Relaxed crystal structures

Pt2Si3 (P-6m2), relaxed in r2SCAN:
{"group": "P-6m2", "cell": {"a": 3.647, "c": 7.52}, "sites": [["Pt", "2h", "1/3", "2/3", 0.1855], ["Si", "1a", 0, 0, 0], ["Si", "2i", "2/3", "1/3", 0.3426]]}

Pt2Si3 (R-3m), relaxed in r2SCAN:
{"group": "R-3m", "cell": {"a": 3.743, "c": 40.428}, "sites": [["Pt", "6c", 0, 0, 0.3755], ["Pt", "6c", 0, 0, 0.4432], ["Si", "6c", 0, 0, 0.3148], ["Si", "6c", 0, 0, 0.0816], ["Si", "6c", 0, 0, 0.1895]]}

Pt2Si3 (R3m), relaxed in r2SCAN:
{"group": "R3m", "cell": {"a": 3.802, "c": 19.027}, "sites": [["Pt", "3a", 0, 0, 0.075], ["Pt", "3a", 0, 0, 0.934], ["Si", "3a", 0, 0, 0.668], ["Si", "3a", 0, 0, 0.4623], ["Si", "3a", 0, 0, 0.207]]}

Pt2Si3 (Pnma), relaxed in r2SCAN:
{"group": "Pnma", "cell": {"a": 15.877, "b": 3.329, "c": 6.065}, "sites": [["Pt", "4c", 0.0082, 0.25, 0.1981], ["Pt", "4c", 0.3299, 0.25, 0.2078], ["Si", "4c", 0.0686, 0.25, 0.5609], ["Si", "4c", 0.2704, 0.25, 0.8364], ["Si", "4c", 0.3857, 0.25, 0.5894]]}

Pt4Si7 (P63/mmc), relaxed in r2SCAN:
{"group": "P6_3/mmc", "cell": {"a": 3.981, "c": 25.569}, "sites": [["Pt", "4f", "1/3", "2/3", 0.0666], ["Pt", "4e", 0, 0, 0.1969], ["Si", "4f", "1/3", "2/3", 0.9689], ["Si", "4e", 0, 0, 0.1032], ["Si", "4f", "1/3", "2/3", 0.1654], ["Si", "2d", "1/3", "2/3", 0.75]]}

Pt5Si9 (P63/mmc), relaxed in r2SCAN:
{"group": "P6_3/mmc", "cell": {"a": 3.993, "c": 32.372}, "sites": [["Pt", "2a", 0, 0, 0], ["Pt", "4f", "1/3", "2/3", 0.1052], ["Pt", "4f", "1/3", "2/3", 0.792], ["Si", "4f", "1/3", "2/3", 0.0284], ["Si", "4e", 0, 0, 0.0776], ["Si", "4f", "1/3", "2/3", 0.8659], ["Si", "4f", "1/3", "2/3", 0.1836], ["Si", "2b", 0, 0, 0.25]]}

Pt4Si7 (R-3m), relaxed in r2SCAN:
{"group": "R-3m", "cell": {"a": 3.978, "c": 76.854}, "sites": [["Pt", "6c", 0, 0, 0.3556], ["Pt", "6c", 0, 0, 0.0667], ["Pt", "6c", 0, 0, 0.2232], ["Pt", "6c", 0, 0, 0.1878], ["Si", "6c", 0, 0, 0.323], ["Si", "6c", 0, 0, 0.0344], ["Si", "6c", 0, 0, 0.3884], ["Si", "6c", 0, 0, 0.2542], ["Si", "6c", 0, 0, 0.0999], ["Si", "6c", 0, 0, 0.4619], ["Si", "6c", 0, 0, 0.1564]]}

Pt4Si7 (Pnma), relaxed in r2SCAN:
{"group": "Pnma", "cell": {"a": 38.033, "b": 3.097, "c": 6.062}, "sites": [["Pt", "4c", 0.0034, 0.25, 0.1977], ["Pt", "4c", 0.0731, 0.75, 0.7024], ["Pt", "4c", 0.1434, 0.25, 0.2081], ["Pt", "4c", 0.2144, 0.75, 0.7076], ["Si", "4c", 0.0295, 0.25, 0.5544], ["Si", "4c", 0.0502, 0.75, 0.0829], ["Si", "4c", 0.0983, 0.75, 0.3316], ["Si", "4c", 0.1196, 0.25, 0.8314], ["Si", "4c", 0.168, 0.25, 0.5842], ["Si", "4c", 0.1902, 0.75, 0.0854], ["Si", "4c", 0.239, 0.75, 0.3298]]}

Pt4Si7 (R-3m), relaxed in r2SCAN:
{"group": "R-3m", "cell": {"a": 3.98, "c": 76.805}, "sites": [["Pt", "3a", 0, 0, 0], ["Pt", "3b", 0, 0, 0.5], ["Pt", "6c", 0, 0, 0.3778], ["Pt", "6c", 0, 0, 0.2454], ["Pt", "6c", 0, 0, 0.2101], ["Si", "6c", 0, 0, 0.3454], ["Si", "6c", 0, 0, 0.0327], ["Si", "6c", 0, 0, 0.2766], ["Si", "6c", 0, 0, 0.4108], ["Si", "6c", 0, 0, 0.1059], ["Si", "6c", 0, 0, 0.4673], ["Si", "6c", 0, 0, 0.1787]]}

Pt4Si7 (Fd-3m), relaxed in PBEsol:
{"group": "Fd-3m", "origin": 2, "cell": {"a": 11.368}, "sites": [["Pt", "16c", 0, 0, 0], ["Pt", "16d", 0.5, 0.5, 0.5], ["Si", "8a", 0.125, 0.125, 0.125], ["Si", "48f", 0.3808, 0.125, 0.125]]}

Pt4Si7 (P-43m), relaxed in r2SCAN:
{"group": "P-43m", "cell": {"a": 5.695}, "sites": [["Pt", "4e", 0.2543, 0.2543, 0.2543], ["Si", "1b", 0.5, 0.5, 0.5], ["Si", "3c", 0, 0.5, 0.5], ["Si", "3d", 0.5, 0, 0]]}
